Relaxed surfaces of Cr2AgBiO8 (I-4)

Miller indices refer to the conventional cell with roughly a = 5.1 Å, c = 11.5 Å. A slab's termination, or an adsorbate's site, needn't be the most stable one. Unless it was free, the lattice is the bulk crystal's, which may come from another functional.

A (112) slab (4 Ag, 4 Bi, 8 Cr and 32 O atoms), relaxed in r2SCAN+rVV10 with the first 20 atoms held:
48
Lattice="6.788 0 0 0 7.1345 0 0 0 26.762" pbc="T T F"
O 4.512 6.724 11.242
O 2.035 5.83 11.728
Cr 3.039 0 11.865
Cr 6.433 1.784 11.865
Ag 3.039 3.567 11.865
Bi 6.433 5.351 11.865
O 0.613 3.118 11.981
O 4.978 2.194 12.536
O 0.182 0.449 12.68
O 4.506 4.94 13.3
O 3.141 0.411 13.462
O 0.592 4.872 14.064
O 2.638 3.156 14.277
O 0.16 2.263 14.763
Ag 1.164 0 14.9
Bi 4.558 1.784 14.9
Cr 1.164 3.567 14.9
Cr 4.558 5.351 14.9
O 5.527 6.686 15.016
O 3.104 5.762 15.571
O 1.198 5.103 7.28
O 4.46 4.747 7.961
O 6.423 3.069 8.248
O 3.933 2.108 8.589
Cr 4.968 3.487 8.805
Cr 1.5 5.388 8.789
O 2.548 6.686 8.864
Ag 4.884 6.969 8.882
Bi 1.789 1.855 8.979
O 2.068 3.979 9.573
O 0.092 5.877 9.554
O 6.378 1.365 10.288
O 5.036 3.948 10.412
O 2.466 1.343 11.01
O 5.085 4.012 15.702
O 2.732 1.443 16.35
O 1.284 4.004 16.475
O 5.49 1.224 17.155
O 0.764 6.562 17.223
Ag 6.052 3.453 17.847
Bi 2.766 5.499 17.804
O 5.017 5.694 17.816
Cr 6.094 7.017 17.923
Cr 2.653 1.829 17.982
O 3.64 3.131 18.287
O 1.166 2.249 18.414
O 3.073 0.423 18.778
O 6.33 0.181 19.443

A (100) slab (5 Ag, 5 Bi, 10 Cr and 40 O atoms), relaxed in r2SCAN+rVV10 with the first 20 atoms held:
60
Lattice="5.0448 0 0 0 11.5501 0 0 0 27.0181" pbc="T T F"
O 1.288 3.772 11.64
O 3.832 10.624 11.619
O 0.632 0.926 12.2
O 3.176 2.003 12.221
O 1.89 6.701 12.296
O 4.392 7.778 12.275
O 3.735 4.849 12.877
O 1.234 9.548 12.856
Ag 2.522 0 13.509
Bi 0 2.888 13.509
Cr 2.522 5.775 13.509
Cr 0 8.663 13.509
O 1.31 4.849 14.141
O 3.811 9.548 14.162
O 3.154 6.701 14.722
O 0.653 7.778 14.743
O 4.413 0.926 14.819
O 1.869 2.003 14.797
O 3.757 3.772 15.378
O 1.213 10.624 15.399
O 4.664 7.915 7.148
O 2.043 6.603 7.202
O 3.393 4.411 7.701
O 0.857 10.129 7.763
Cr 5.034 8.879 8.33
Cr 2.438 5.649 8.364
Bi 4.901 3.152 8.631
Ag 2.505 11.472 8.663
O 1.023 4.88 9.024
O 3.589 9.457 9.052
O 0.809 7.989 9.537
O 3.181 6.471 9.565
O 4.422 0.912 9.732
O 1.926 2.046 9.737
O 3.827 3.794 10.369
O 1.197 10.613 10.422
Bi 2.491 8.653 10.858
Cr 2.524 2.896 11.007
Ag 0.011 5.94 10.991
Cr 5.025 11.549 10.996
Cr 2.521 2.896 16.011
Ag 5.034 5.94 16.027
Cr 0.02 11.549 16.022
Bi 2.554 8.653 16.16
O 1.218 3.794 16.649
O 3.848 10.613 16.596
O 0.623 0.912 17.286
O 3.118 2.046 17.281
O 1.864 6.471 17.453
O 4.236 7.989 17.481
O 4.022 4.88 17.994
O 1.456 9.457 17.966
Bi 0.144 3.152 18.387
Ag 2.539 11.472 18.356
Cr 2.607 5.649 18.654
Cr 0.011 8.879 18.688
O 1.652 4.411 19.317
O 4.188 10.129 19.255
O 3.002 6.603 19.816
O 0.381 7.915 19.87

A (112) slab (6 Ag, 6 Bi, 12 Cr and 48 O atoms), relaxed in r2SCAN+rVV10 with the first 24 atoms held:
72
Lattice="6.788 0 0 0 7.1345 0 0 0 32.8319" pbc="T T F"
O 3.141 0.411 13.462
O 0.592 4.872 14.064
O 2.638 3.156 14.277
O 0.16 2.263 14.763
Ag 1.164 0 14.9
Bi 4.558 1.784 14.9
Cr 1.164 3.567 14.9
Cr 4.558 5.351 14.9
O 5.527 6.686 15.016
O 3.104 5.762 15.571
O 5.095 4.016 15.715
O 2.632 1.373 16.335
O 1.267 3.978 16.497
O 5.505 1.305 17.099
O 0.763 6.724 17.312
O 5.073 5.83 17.798
Cr 6.077 0 17.935
Cr 2.683 1.784 17.935
Ag 6.077 3.567 17.935
Bi 2.683 5.351 17.935
O 3.652 3.118 18.051
O 1.229 2.194 18.606
O 3.22 0.449 18.75
O 0.757 4.94 19.37
O 1.248 5.089 7.264
O 4.497 4.737 7.953
O 6.457 3.067 8.258
O 3.972 2.101 8.578
Cr 5 3.48 8.801
Cr 1.543 5.384 8.773
O 2.586 6.691 8.848
Ag 4.916 6.955 8.909
Bi 1.84 1.844 8.99
O 0.127 5.859 9.533
O 2.119 3.985 9.559
O 6.357 1.349 10.306
O 5.057 3.947 10.416
O 2.487 1.372 11.007
O 4.496 6.725 11.283
O 2.06 5.84 11.704
Bi 6.451 5.262 11.825
Cr 3.037 0.011 11.872
Cr 6.447 1.779 11.875
O 0.627 3.147 11.95
Ag 3.08 3.615 11.881
O 4.992 2.177 12.57
O 0.239 0.47 12.681
O 4.507 4.94 13.3
O 6.181 0.387 19.546
O 3.667 4.859 20.09
O 5.749 3.157 20.315
O 3.246 2.265 20.841
Cr 4.248 3.56 20.936
Ag 4.199 0.022 20.965
Bi 0.733 1.76 20.997
Cr 0.819 5.309 20.975
O 1.84 6.563 21.117
O 6.176 5.827 21.746
O 1.314 3.948 21.766
O 5.762 1.481 22.423
O 4.353 4.009 22.502
O 1.74 1.184 23.218
O 3.826 6.558 23.307
Ag 2.328 3.43 23.9
Bi 5.821 5.504 23.899
O 1.305 5.661 23.935
Cr 2.363 6.998 24.007
Cr 5.706 1.84 24.069
O 6.72 3.104 24.382
O 4.228 2.287 24.506
O 6.117 0.42 24.845
O 2.603 0.2 25.518
